Relaxed structures from a DFT study of AlCl3 adsorbed on 4H-SiC(0001), with one OH on each top Si atom

They can include metastable forms and reference structures, such as a clean host or a free molecule. Learned potentials proposed many of the starting structures, and made any amorphous part.

A slab (C48H24O12Si48), relaxed in r2SCAN+rVV10 with the first 36 atoms held:
132
Lattice="10.6518 0 0 -5.3259 9.2248 0 0 0 28" pbc="T T F"
H 0 0 5
H 5.326 0 5
H 2.663 1.538 5
H 7.989 1.538 5
H 0 3.075 5
H 5.326 3.075 5
H -2.663 4.613 5
H 2.663 4.613 5
H 0 6.15 5
H 5.326 6.15 5
H -2.663 7.688 5
H 2.663 7.688 5
C 0 0 6.098
C 5.326 0 6.098
C 2.663 1.537 6.098
C 7.989 1.537 6.098
C 0 3.075 6.098
C 5.326 3.075 6.098
C -2.663 4.612 6.098
C 2.663 4.612 6.098
C 0 6.15 6.098
C 5.326 6.15 6.098
C -2.663 7.687 6.098
C 2.663 7.687 6.098
Si 3.551 0 6.729
Si 8.877 0 6.729
Si 0.888 1.537 6.729
Si 6.213 1.537 6.729
Si -1.775 3.075 6.729
Si 3.551 3.075 6.729
Si 0.888 4.612 6.729
Si 6.213 4.612 6.729
Si -1.775 6.15 6.729
Si 3.551 6.15 6.729
Si -4.438 7.687 6.729
Si 0.888 7.687 6.729
C 3.551 0.001 8.618
C 8.877 0 8.616
C 0.89 1.537 8.617
C 6.213 1.537 8.618
C -1.775 3.074 8.616
C 3.551 3.074 8.618
C 0.888 4.613 8.616
C 6.212 4.61 8.617
C -1.776 6.15 8.616
C 3.55 6.15 8.616
C -4.438 7.687 8.616
C 0.887 7.689 8.617
Si 0.001 0 9.244
Si 7.988 1.537 9.245
Si 0.001 3.075 9.244
Si 2.664 4.612 9.245
Si 7.988 4.612 9.244
Si 5.326 6.149 9.244
Si 0 6.151 9.244
Si -2.662 7.688 9.245
Si 2.662 7.688 9.244
Si 5.325 0.002 9.251
Si 2.666 1.538 9.251
Si 5.325 3.073 9.251
C 0.001 0.001 11.125
C 5.324 0.003 11.139
C 2.666 1.538 11.139
C 7.987 1.537 11.128
C 0.001 3.074 11.125
C 5.324 3.072 11.139
C -2.664 4.612 11.125
C 2.664 4.61 11.128
C 5.326 6.149 11.125
C 0 6.151 11.125
C -2.662 7.689 11.128
C 2.662 7.688 11.125
Si 1.774 0 11.766
Si 4.438 1.537 11.789
Si 9.763 1.537 11.757
Si 1.774 3.075 11.766
Si 7.102 3.076 11.766
Si -0.888 4.612 11.756
Si 4.439 4.613 11.766
Si 1.776 6.148 11.757
Si -3.55 6.151 11.757
Si -0.887 7.686 11.766
Si 4.438 7.687 11.756
Si 1.776 9.223 11.766
C -0.888 1.537 13.644
C -0.888 4.612 13.641
C 1.776 6.149 13.644
C -3.55 6.151 13.644
C 4.438 7.687 13.639
C 1.774 -0.001 13.659
C 4.438 1.538 13.706
C 1.774 3.077 13.659
C 7.104 3.076 13.659
C 4.439 4.614 13.659
C -0.888 7.685 13.659
C 1.777 9.223 13.659
Si 2.654 1.538 14.289
Si 7.997 1.537 14.255
Si -0.002 3.076 14.258
Si 5.331 3.083 14.289
Si -2.661 4.613 14.258
Si 2.66 4.62 14.255
Si 0 6.147 14.258
Si 5.325 6.153 14.258
Si -2.668 7.68 14.255
Si 2.666 7.686 14.258
Si 0.004 9.216 14.289
Si 5.324 9.223 14.258
O 2.651 1.538 15.936
O 8.136 1.534 15.907
O 0.053 3.07 15.91
O 5.333 3.085 15.936
O 7.96 4.569 15.91
O 2.594 4.741 15.907
O 5.301 6.107 15.909
O -0.023 6.197 15.91
O -2.74 7.562 15.907
O 2.639 7.731 15.909
O -5.276 9.223 15.909
O 0.005 9.215 15.936
H 9.833 0.139 16.314
H 1.758 1.564 16.312
H -0.812 2.916 16.317
H 5.799 3.847 16.312
H -2.39 5.394 16.317
H 0.542 5.524 16.317
H 5.862 6.784 16.314
H 2.946 6.906 16.314
H 0.43 8.43 16.312
H 7.292 1.514 16.38
H 3.036 4.023 16.38
H -2.34 8.305 16.38
